Relaxed structures from a DFT study of O on N's site at the intrinsic stacking fault on (111) in BN (F-43m)

They can include metastable forms and reference structures, such as a clean host or a free molecule. Learned potentials proposed many of the starting structures, and made any amorphous part.

A guest at one site (B132N131O, charge +1), relaxed in r2SCAN:
264
Lattice="7.6573 -4.4209 0 0 8.8419 0 0 0 22.9619" pbc="T T T"
N 3.83 -2.211 1.541
N 6.382 -2.211 1.541
N 0.001 0 1.541
N 2.554 0 1.541
N 5.106 0 1.541
N 1.277 2.21 1.541
N 3.83 2.21 1.541
N 6.382 2.21 1.541
N 0.001 4.421 1.541
N 2.554 4.421 1.541
N 5.106 4.421 1.541
N 1.277 6.631 1.541
B 5.106 -2.948 2.06
B 1.277 -0.737 2.059
B 3.83 -0.737 2.06
B 6.382 -0.737 2.06
B 0.001 1.473 2.059
B 2.554 1.473 2.059
B 5.106 1.473 2.06
B 1.277 3.684 2.06
B 3.83 3.684 2.06
B 6.382 3.684 2.06
B 0.001 5.894 2.06
B 2.554 5.894 2.06
N 5.106 -2.948 3.627
N 1.277 -0.737 3.626
N 3.83 -0.737 3.627
N 6.382 -0.737 3.627
N 0.001 1.473 3.626
N 2.554 1.473 3.626
N 5.106 1.473 3.627
N 1.277 3.684 3.627
N 3.83 3.684 3.627
N 6.382 3.684 3.627
N 0.001 5.894 3.627
N 2.554 5.894 3.627
B 6.382 -3.684 4.142
B 2.554 -1.474 4.142
B 5.106 -1.474 4.143
B 1.277 0.737 4.141
B 3.83 0.737 4.142
B 6.382 0.737 4.143
B 0.001 2.947 4.142
B 2.554 2.947 4.142
B 5.106 2.947 4.143
B 1.277 5.158 4.143
B 3.83 5.157 4.143
B 0.001 7.368 4.142
N 6.382 -3.684 5.713
N 2.554 -1.474 5.713
N 5.106 -1.474 5.713
N 1.277 0.737 5.712
N 3.83 0.736 5.713
N 6.382 0.737 5.713
N 0.001 2.947 5.713
N 2.554 2.947 5.713
N 5.106 2.947 5.713
N 1.277 5.158 5.713
N 3.83 5.157 5.713
N 0.001 7.368 5.713
B 3.83 -2.211 6.227
B 6.382 -2.211 6.226
B 0 -0.001 6.223
B 2.554 -0.001 6.223
B 5.106 -0.001 6.227
B 1.277 2.211 6.223
B 3.83 2.21 6.226
B 6.382 2.21 6.227
B 0.001 4.421 6.227
B 2.554 4.421 6.227
B 5.105 4.42 6.227
B 1.277 6.631 6.226
N 3.83 -2.211 7.801
N 6.383 -2.211 7.801
N 0.001 0 7.798
N 2.554 0 7.798
N 5.106 -0.001 7.801
N 1.277 2.21 7.798
N 3.829 2.21 7.801
N 6.381 2.21 7.801
N 0.001 4.421 7.801
N 2.553 4.421 7.801
N 5.106 4.42 7.801
N 1.277 6.632 7.801
B 5.106 -2.949 8.314
B 3.832 -0.738 8.312
B 6.383 -0.737 8.314
B 0 1.474 8.3
B 2.555 1.474 8.3
B 5.106 1.472 8.314
B 1.277 3.686 8.312
B 3.829 3.684 8.314
B 6.38 3.683 8.312
B 0 5.895 8.314
B 2.554 5.895 8.314
B 1.277 8.104 8.3
N 5.108 -2.949 9.887
N 1.277 -0.73 9.89
N 3.83 -0.737 9.888
N 6.384 -0.739 9.887
N 0.007 1.47 9.89
N 2.548 1.47 9.89
N 5.103 1.472 9.887
N 1.277 3.684 9.888
N 3.828 3.682 9.887
N 6.382 3.684 9.888
N 0.001 5.897 9.887
N 2.553 5.897 9.887
B 1.277 0.737 10.319
B 2.558 -1.475 10.404
B 5.107 -1.475 10.408
B 3.833 0.733 10.404
B 6.382 0.737 10.407
B 5.105 2.946 10.408
B 7.654 2.946 10.404
B 0.002 2.952 10.404
B 2.552 2.952 10.404
B 1.277 5.159 10.408
B 3.83 5.158 10.407
B 6.379 5.154 10.404
N 6.39 -3.682 11.988
N 2.548 -1.468 11.988
N 5.102 -1.472 11.989
O 1.277 0.737 11.985
N 3.822 0.739 11.988
N 6.382 0.737 11.988
N 0.003 2.939 11.988
N 2.551 2.939 11.988
N 5.11 2.949 11.989
N 1.277 5.153 11.989
N 3.83 5.157 11.988
N 0.007 7.374 11.988
B 5.097 -2.943 12.522
B 7.591 -2.909 12.541
B 3.831 -0.738 12.525
B 6.374 -0.732 12.522
B 2.621 1.512 12.541
B 5.115 1.478 12.522
B 1.277 3.685 12.525
B 3.838 3.689 12.522
B 6.381 3.683 12.525
B 0.001 5.884 12.522
B 2.554 5.884 12.522
B 1.277 8.027 12.541
N 5.105 -2.948 14.089
N 3.831 -0.738 14.09
N 6.382 -0.736 14.089
N -0.001 1.474 14.077
N 2.555 1.474 14.077
N 5.107 1.473 14.089
N 1.277 3.685 14.09
N 3.83 3.685 14.089
N 6.381 3.683 14.09
N 0.001 5.894 14.089
N 2.554 5.894 14.089
N 1.277 8.103 14.077
B 2.561 -1.478 14.622
B 5.107 -1.475 14.621
B 1.277 0.737 14.61
B 3.837 0.732 14.622
B 6.382 0.737 14.621
B 5.104 2.946 14.621
B 7.651 2.943 14.622
B 0.001 2.955 14.622
B 2.553 2.955 14.622
B 1.277 5.159 14.621
B 3.83 5.157 14.621
B 6.375 5.153 14.622
N 6.383 -3.684 16.17
N 2.553 -1.474 16.17
N 5.106 -1.474 16.172
N 1.277 0.737 16.161
N 3.829 0.737 16.17
N 6.382 0.737 16.172
N 0.001 2.946 16.17
N 2.554 2.946 16.17
N 5.106 2.947 16.172
N 1.277 5.158 16.172
N 3.83 5.157 16.172
N 0.002 7.368 16.17
B 3.83 -2.211 16.7
B 6.382 -2.21 16.699
B 0 -0.001 16.696
B 2.554 -0.001 16.696
B 5.107 -0.001 16.7
B 1.277 2.211 16.696
B 3.83 2.21 16.699
B 6.381 2.21 16.7
B 0.001 4.422 16.7
B 2.554 4.422 16.7
B 5.105 4.42 16.7
B 1.277 6.631 16.699
N 3.829 -2.211 18.253
N 6.382 -2.211 18.253
N 0.002 0 18.251
N 2.553 0 18.251
N 5.106 0 18.253
N 1.277 2.209 18.251
N 3.83 2.21 18.253
N 6.382 2.21 18.253
N 0.001 4.42 18.253
N 2.553 4.42 18.253
N 5.106 4.421 18.253
N 1.277 6.631 18.253
B 5.106 -2.948 18.779
B 1.277 -0.737 18.778
B 3.829 -0.737 18.778
B 6.382 -0.737 18.779
B 0.001 1.473 18.778
B 2.553 1.473 18.778
B 5.106 1.473 18.779
B 1.277 3.684 18.778
B 3.83 3.684 18.779
B 6.382 3.684 18.778
B 0.001 5.894 18.779
B 2.553 5.894 18.779
N 5.106 -2.947 20.336
N 1.277 -0.737 20.335
N 3.829 -0.737 20.335
N 6.382 -0.737 20.336
N 0.001 1.473 20.335
N 2.553 1.473 20.335
N 5.106 1.473 20.336
N 1.277 3.683 20.335
N 3.83 3.684 20.336
N 6.382 3.684 20.335
N 0.001 5.894 20.336
N 2.553 5.894 20.336
B 6.382 -3.684 20.859
B 2.553 -1.474 20.859
B 5.106 -1.474 20.859
B 1.277 0.737 20.858
B 3.83 0.737 20.859
B 6.382 0.737 20.859
B 0.001 2.947 20.859
B 2.553 2.947 20.859
B 5.106 2.947 20.859
B 1.277 5.157 20.859
B 3.83 5.157 20.859
B 0.001 7.368 20.859
N 6.382 -3.684 22.419
N 2.553 -1.474 22.419
N 5.106 -1.474 22.419
N 1.277 0.737 22.419
N 3.83 0.737 22.419
N 6.382 0.737 22.419
N 0.001 2.947 22.419
N 2.554 2.947 22.419
N 5.106 2.947 22.419
N 1.277 5.157 22.419
N 3.83 5.157 22.419
N 0.001 7.368 22.419
B 3.83 -2.211 22.94
B 6.382 -2.211 22.94
B 0.001 0 22.94
B 2.553 0 22.94
B 5.106 0 22.94
B 1.277 2.21 22.94
B 3.83 2.21 22.94
B 6.382 2.21 22.94
B 0.001 4.421 22.94
B 2.554 4.421 22.94
B 5.106 4.421 22.94
B 1.277 6.631 22.94

A guest at one site (B132N131O, charge +1), relaxed in r2SCAN:
264
Lattice="7.6573 -4.4209 0 0 8.8419 0 0 0 22.9619" pbc="T T T"
N 3.829 -2.211 1.541
N 6.382 -2.211 1.541
N 0.001 -0.001 1.541
N 2.553 -0.001 1.541
N 5.105 -0.001 1.541
N 1.277 2.21 1.541
N 3.829 2.21 1.541
N 6.382 2.21 1.541
N 0.001 4.42 1.541
N 2.553 4.42 1.541
N 5.106 4.42 1.541
N 1.277 6.631 1.541
B 5.105 -2.948 2.062
B 1.277 -0.737 2.062
B 3.829 -0.737 2.062
B 6.382 -0.737 2.062
B 0.001 1.473 2.062
B 2.553 1.473 2.062
B 5.105 1.473 2.062
B 1.277 3.683 2.062
B 3.829 3.683 2.062
B 6.382 3.684 2.062
B 0.001 5.894 2.062
B 2.553 5.894 2.062
N 5.105 -2.948 3.625
N 1.277 -0.738 3.625
N 3.829 -0.738 3.625
N 6.382 -0.737 3.625
N 0.001 1.473 3.625
N 2.553 1.473 3.625
N 5.106 1.473 3.625
N 1.277 3.683 3.625
N 3.829 3.684 3.625
N 6.382 3.684 3.625
N 0.001 5.894 3.625
N 2.553 5.894 3.625
B 6.382 -3.685 4.144
B 2.553 -1.474 4.144
B 5.105 -1.474 4.144
B 1.277 0.736 4.143
B 3.829 0.736 4.143
B 6.382 0.736 4.144
B 0 2.947 4.144
B 2.553 2.947 4.143
B 5.106 2.947 4.144
B 1.277 5.157 4.144
B 3.829 5.157 4.144
B 0.001 7.368 4.144
N 6.382 -3.685 5.711
N 2.553 -1.474 5.711
N 5.105 -1.474 5.711
N 1.277 0.736 5.71
N 3.829 0.736 5.71
N 6.382 0.736 5.711
N 0 2.947 5.711
N 2.553 2.947 5.71
N 5.106 2.947 5.711
N 1.277 5.157 5.711
N 3.829 5.157 5.711
N 0.001 7.368 5.711
B 3.829 -2.211 6.227
B 6.382 -2.211 6.227
B 0 -0.001 6.226
B 2.553 -0.001 6.226
B 5.106 -0.001 6.226
B 1.277 2.21 6.226
B 3.83 2.21 6.226
B 6.382 2.21 6.227
B 0.001 4.42 6.227
B 2.553 4.421 6.226
B 5.106 4.42 6.227
B 1.277 6.631 6.227
N 3.829 -2.211 7.797
N 6.382 -2.211 7.797
N 0 -0.001 7.797
N 2.553 -0.001 7.796
N 5.106 -0.001 7.797
N 1.277 2.21 7.796
N 3.829 2.21 7.796
N 6.382 2.21 7.797
N 0.001 4.42 7.797
N 2.553 4.421 7.797
N 5.105 4.42 7.797
N 1.277 6.631 7.797
B 5.105 -2.948 8.312
B 3.83 -0.738 8.309
B 6.382 -0.738 8.311
B 0 1.473 8.309
B 2.553 1.473 8.305
B 5.106 1.473 8.309
B 1.277 3.684 8.309
B 3.829 3.684 8.309
B 6.381 3.683 8.311
B 0.001 5.894 8.312
B 2.553 5.894 8.311
B 1.276 8.104 8.309
N 5.105 -2.948 9.884
N 1.277 -0.737 9.884
N 3.829 -0.737 9.884
N 6.382 -0.738 9.884
N 0.001 1.473 9.884
N 2.553 1.473 9.879
N 5.105 1.473 9.884
N 1.277 3.683 9.884
N 3.829 3.683 9.884
N 6.381 3.683 9.884
N 0.001 5.894 9.884
N 2.553 5.895 9.884
B 2.553 -1.475 10.401
B 5.106 -1.475 10.402
B 1.275 0.735 10.389
B 3.831 0.735 10.389
B 6.382 0.736 10.402
B 0 2.947 10.401
B 2.553 2.949 10.389
B 5.106 2.947 10.401
B 1.277 5.158 10.402
B 3.829 5.158 10.402
B 6.381 5.157 10.402
B 0 7.367 10.402
N 6.384 -3.684 11.988
N 2.553 -1.474 11.989
N 5.104 -1.473 11.988
N 1.282 0.739 11.991
N 3.824 0.739 11.991
N 6.379 0.737 11.988
N 0.001 2.947 11.989
N 2.553 2.94 11.991
N 5.105 2.947 11.989
N 1.277 5.155 11.988
N 3.829 5.155 11.988
N 0.002 7.369 11.988
B 2.553 1.473 12.423
B 5.105 -2.948 12.51
B 7.655 -2.945 12.508
B 3.828 -0.742 12.508
B 6.381 -0.737 12.511
B 5.109 1.476 12.508
B 1.273 3.685 12.508
B 3.833 3.685 12.508
B 6.383 3.684 12.511
B 0.001 5.894 12.51
B 2.553 5.893 12.511
B 1.278 8.1 12.508
N 5.105 -2.948 14.09
N 1.279 -0.73 14.091
N 3.827 -0.73 14.091
N 6.386 -0.74 14.091
N 0.008 1.471 14.091
O 2.553 1.473 14.086
N 5.098 1.471 14.091
N 1.283 3.678 14.091
N 3.823 3.678 14.091
N 6.377 3.681 14.091
N 0.001 5.894 14.09
N 2.553 5.899 14.091
B 5.115 -1.48 14.62
B 1.209 0.697 14.64
B 3.896 0.697 14.64
B 6.391 0.731 14.62
B -0.001 2.947 14.623
B 5.106 2.947 14.623
B 7.649 2.941 14.62
B 2.553 3.024 14.64
B 1.277 5.168 14.62
B 3.829 5.168 14.62
B 6.372 5.152 14.62
B 2.553 7.366 14.623
N 2.553 -1.474 16.175
N 5.107 -1.475 16.175
N 1.279 0.737 16.164
N 3.827 0.737 16.164
N 6.383 0.735 16.175
N 0.001 2.946 16.175
N 2.553 2.944 16.164
N 5.105 2.946 16.175
N 7.656 2.946 16.175
N 1.277 5.159 16.175
N 3.829 5.159 16.175
N 6.38 5.156 16.175
B 3.83 -2.211 16.704
B 6.381 -2.212 16.704
B 2.553 -0.007 16.7
B 5.114 -0.006 16.705
B 1.271 2.213 16.7
B 3.835 2.213 16.7
B 6.382 2.209 16.704
B 0.001 4.421 16.704
B 2.553 4.431 16.705
B 5.105 4.421 16.704
B 7.649 4.415 16.705
B 1.276 6.631 16.704
N 3.829 -2.211 18.256
N 6.382 -2.211 18.256
N 0.001 0 18.254
N 2.553 0 18.251
N 5.105 0 18.254
N 1.278 2.209 18.251
N 3.828 2.209 18.251
N 6.382 2.21 18.256
N 0.001 4.42 18.256
N 2.553 4.42 18.254
N 5.105 4.42 18.256
N 1.277 6.631 18.256
B 5.105 -2.948 18.784
B 3.829 -0.738 18.782
B 6.382 -0.738 18.783
B 0 1.473 18.782
B 2.553 1.473 18.78
B 5.106 1.473 18.782
B 1.276 3.684 18.782
B 3.83 3.684 18.782
B 6.381 3.683 18.783
B 0.001 5.894 18.784
B 2.553 5.895 18.783
B 1.277 8.104 18.782
N 5.105 -2.948 20.337
N 1.277 -0.737 20.336
N 3.829 -0.737 20.336
N 6.381 -0.737 20.337
N 0.001 1.473 20.336
N 2.553 1.473 20.335
N 5.105 1.473 20.336
N 1.277 3.683 20.336
N 3.829 3.683 20.336
N 6.382 3.684 20.337
N 0.001 5.894 20.337
N 2.553 5.894 20.337
B 6.382 -3.685 20.862
B 2.553 -1.474 20.862
B 5.105 -1.474 20.862
B 1.277 0.736 20.862
B 3.829 0.736 20.862
B 6.382 0.736 20.862
B 0.001 2.947 20.862
B 2.553 2.946 20.862
B 5.105 2.947 20.862
B 1.277 5.157 20.862
B 3.829 5.157 20.862
B 0.001 7.368 20.862
N 6.382 -3.685 22.419
N 2.553 -1.474 22.419
N 5.105 -1.474 22.419
N 1.277 0.736 22.419
N 3.829 0.736 22.419
N 6.381 0.736 22.419
N 0.001 2.947 22.419
N 2.553 2.946 22.419
N 5.105 2.947 22.419
N 1.277 5.157 22.419
N 3.829 5.157 22.419
N 0.001 7.368 22.419
B 3.829 -2.211 22.943
B 6.382 -2.211 22.943
B 0.001 -0.001 22.943
B 2.553 -0.001 22.942
B 5.105 -0.001 22.943
B 1.277 2.21 22.942
B 3.829 2.21 22.942
B 6.382 2.21 22.943
B 0.001 4.42 22.943
B 2.553 4.42 22.943
B 5.106 4.42 22.943
B 1.277 6.631 22.943

A guest at one site (B132N131O, charge +1), relaxed in r2SCAN:
264
Lattice="7.6573 -4.4209 0 0 8.8419 0 0 0 22.9619" pbc="T T T"
N 3.829 -2.211 1.543
N 6.381 -2.211 1.543
N 0 0 1.543
N 2.553 0 1.542
N 5.105 0 1.543
N 1.276 2.21 1.542
N 3.829 2.21 1.542
N 6.381 2.21 1.543
N 0 4.421 1.543
N 2.553 4.421 1.543
N 5.105 4.421 1.543
N 1.277 6.631 1.543
B 5.105 -2.947 2.059
B 1.276 -0.737 2.058
B 3.829 -0.737 2.058
B 6.382 -0.737 2.059
B 0 1.474 2.058
B 2.553 1.474 2.058
B 5.105 1.474 2.058
B 1.276 3.684 2.058
B 3.829 3.684 2.058
B 6.381 3.684 2.059
B 0 5.895 2.059
B 2.553 5.895 2.059
N 5.105 -2.947 3.629
N 1.276 -0.737 3.629
N 3.829 -0.737 3.629
N 6.382 -0.737 3.629
N 0 1.473 3.629
N 2.553 1.474 3.628
N 5.105 1.473 3.629
N 1.277 3.684 3.629
N 3.829 3.684 3.629
N 6.381 3.684 3.629
N 0 5.895 3.629
N 2.553 5.895 3.629
B 6.381 -3.684 4.143
B 2.553 -1.474 4.142
B 5.106 -1.474 4.143
B 1.276 0.736 4.139
B 3.83 0.736 4.139
B 6.382 0.736 4.143
B 0 2.947 4.142
B 2.553 2.948 4.139
B 5.105 2.947 4.142
B 1.276 5.158 4.143
B 3.829 5.158 4.143
B 0 7.368 4.143
N 2.553 -1.472 5.717
N 5.106 -1.474 5.716
N 1.276 0.737 5.714
N 3.829 0.737 5.714
N 6.382 0.736 5.716
N 0.002 2.946 5.717
N 2.553 2.948 5.714
N 5.104 2.947 5.717
N 7.657 2.947 5.716
N 1.277 5.159 5.716
N 3.829 5.159 5.716
N 6.381 5.157 5.716
B 3.83 -2.209 6.23
B 6.382 -2.212 6.23
B 2.553 -0.001 6.217
B 5.108 -0.002 6.228
B 1.276 2.211 6.217
B 3.83 2.211 6.217
B 6.381 2.209 6.23
B 0.002 4.421 6.23
B 2.553 4.424 6.228
B 5.104 4.421 6.23
B 7.655 4.419 6.228
B 1.275 6.633 6.23
N 3.829 -2.206 7.804
N 6.385 -2.213 7.804
N 2.553 0.007 7.807
N 5.108 -0.001 7.802
N 1.283 2.207 7.807
N 3.823 2.207 7.807
N 6.378 2.208 7.804
N 0.004 4.419 7.804
N 2.553 4.424 7.802
N 5.101 4.419 7.804
N 7.655 4.42 7.802
N 1.276 6.636 7.804
B 2.553 1.474 8.233
B 7.654 -2.954 8.316
B 5.105 -2.947 8.32
B 3.836 -0.736 8.316
B 6.386 -0.74 8.32
B 5.108 1.467 8.316
B 1.281 3.69 8.316
B 3.825 3.69 8.316
B 6.377 3.681 8.32
B 0 5.895 8.32
B 2.553 5.9 8.32
B 1.269 8.106 8.316
N 5.105 -2.947 9.887
N 1.278 -0.728 9.888
N 3.828 -0.728 9.888
N 6.387 -0.74 9.888
N 0.009 1.47 9.888
O 2.553 1.474 9.887
N 5.097 1.47 9.888
N 1.283 3.679 9.888
N 3.822 3.679 9.888
N 6.376 3.681 9.888
N 0 5.895 9.887
N 2.553 5.901 9.888
B 2.553 -1.474 10.421
B 5.114 -1.479 10.419
B 1.21 0.698 10.44
B 3.896 0.698 10.44
B 6.391 0.732 10.419
B 0 2.947 10.421
B 5.105 2.947 10.421
B 7.648 2.942 10.419
B 2.553 3.024 10.44
B 1.277 5.168 10.419
B 3.829 5.168 10.419
B 6.372 5.152 10.419
N 6.381 -3.684 11.986
N 2.553 -1.475 11.987
N 5.106 -1.474 11.986
N 1.275 0.736 11.975
N 3.831 0.736 11.975
N 6.382 0.737 11.986
N 0 2.948 11.987
N 2.553 2.949 11.975
N 5.106 2.948 11.987
N 1.276 5.158 11.986
N 3.829 5.158 11.986
N 0 7.367 11.986
B 5.105 -2.947 12.523
B 7.65 -2.943 12.524
B 3.829 -0.745 12.524
B 6.38 -0.736 12.523
B 2.553 1.474 12.513
B 5.113 1.478 12.524
B 1.269 3.688 12.524
B 3.836 3.688 12.524
B 6.383 3.685 12.523
B 0 5.895 12.523
B 2.553 5.893 12.523
B 1.277 8.097 12.524
N 5.105 -2.947 14.086
N 1.276 -0.737 14.084
N 3.829 -0.737 14.084
N 6.382 -0.737 14.086
N 0 1.473 14.084
N 2.553 1.474 14.075
N 5.105 1.473 14.084
N 1.277 3.684 14.084
N 3.829 3.684 14.084
N 6.381 3.684 14.086
N 0 5.895 14.086
N 2.553 5.895 14.086
B 6.381 -3.685 14.617
B 2.553 -1.474 14.617
B 5.106 -1.474 14.617
B 1.276 0.736 14.613
B 3.83 0.736 14.613
B 6.382 0.736 14.617
B 0 2.947 14.617
B 2.553 2.948 14.613
B 5.105 2.947 14.617
B 1.277 5.159 14.617
B 3.829 5.159 14.617
B -0.001 7.368 14.617
N 6.382 -3.684 16.169
N 2.553 -1.474 16.169
N 5.105 -1.474 16.169
N 1.277 0.737 16.167
N 3.828 0.737 16.167
N 6.381 0.737 16.169
N 0.001 2.947 16.169
N 2.553 2.946 16.167
N 5.105 2.947 16.169
N 1.277 5.157 16.169
N 3.829 5.157 16.169
N 0.001 7.368 16.169
B 3.829 -2.211 16.695
B 6.381 -2.211 16.695
B 0 0 16.694
B 2.553 0 16.694
B 5.105 0 16.694
B 1.277 2.21 16.694
B 3.829 2.21 16.694
B 6.381 2.21 16.695
B 0 4.421 16.695
B 2.553 4.421 16.694
B 5.105 4.421 16.695
B 1.277 6.631 16.695
N 3.829 -2.211 18.252
N 6.381 -2.21 18.252
N 0.001 0 18.251
N 2.553 0 18.251
N 5.105 0 18.251
N 1.277 2.21 18.251
N 3.829 2.21 18.251
N 6.381 2.21 18.252
N 0 4.421 18.252
N 2.553 4.42 18.251
N 5.105 4.421 18.252
N 1.277 6.631 18.252
B 5.105 -2.947 18.775
B 1.277 -0.737 18.775
B 3.829 -0.737 18.775
B 6.381 -0.737 18.775
B 0 1.474 18.775
B 2.553 1.474 18.775
B 5.105 1.474 18.775
B 1.277 3.684 18.775
B 3.829 3.684 18.775
B 6.382 3.684 18.775
B 0 5.894 18.775
B 2.553 5.894 18.775
N 5.105 -2.947 20.335
N 1.277 -0.737 20.335
N 3.829 -0.737 20.335
N 6.381 -0.737 20.335
N 0 1.474 20.335
N 2.553 1.474 20.335
N 5.105 1.474 20.335
N 1.277 3.684 20.335
N 3.829 3.684 20.335
N 6.382 3.684 20.335
N 0 5.895 20.335
N 2.553 5.894 20.335
B 6.381 -3.684 20.856
B 2.553 -1.474 20.856
B 5.105 -1.474 20.856
B 1.277 0.737 20.856
B 3.829 0.737 20.856
B 6.381 0.737 20.856
B 0 2.947 20.856
B 2.553 2.947 20.856
B 5.105 2.947 20.856
B 1.277 5.158 20.856
B 3.829 5.158 20.856
B 0 7.368 20.856
N 6.381 -3.684 22.419
N 2.553 -1.474 22.419
N 5.105 -1.474 22.419
N 1.277 0.737 22.419
N 3.829 0.737 22.419
N 6.381 0.737 22.419
N 0 2.947 22.419
N 2.553 2.947 22.419
N 5.105 2.947 22.419
N 1.277 5.158 22.419
N 3.829 5.158 22.419
N 0 7.368 22.419
B 3.829 -2.211 22.938
B 6.381 -2.211 22.938
B 0 0 22.938
B 2.553 0 22.938
B 5.105 0 22.938
B 1.276 2.21 22.938
B 3.829 2.21 22.938
B 6.381 2.21 22.938
B 0 4.421 22.938
B 2.553 4.421 22.938
B 5.105 4.421 22.938
B 1.277 6.631 22.938
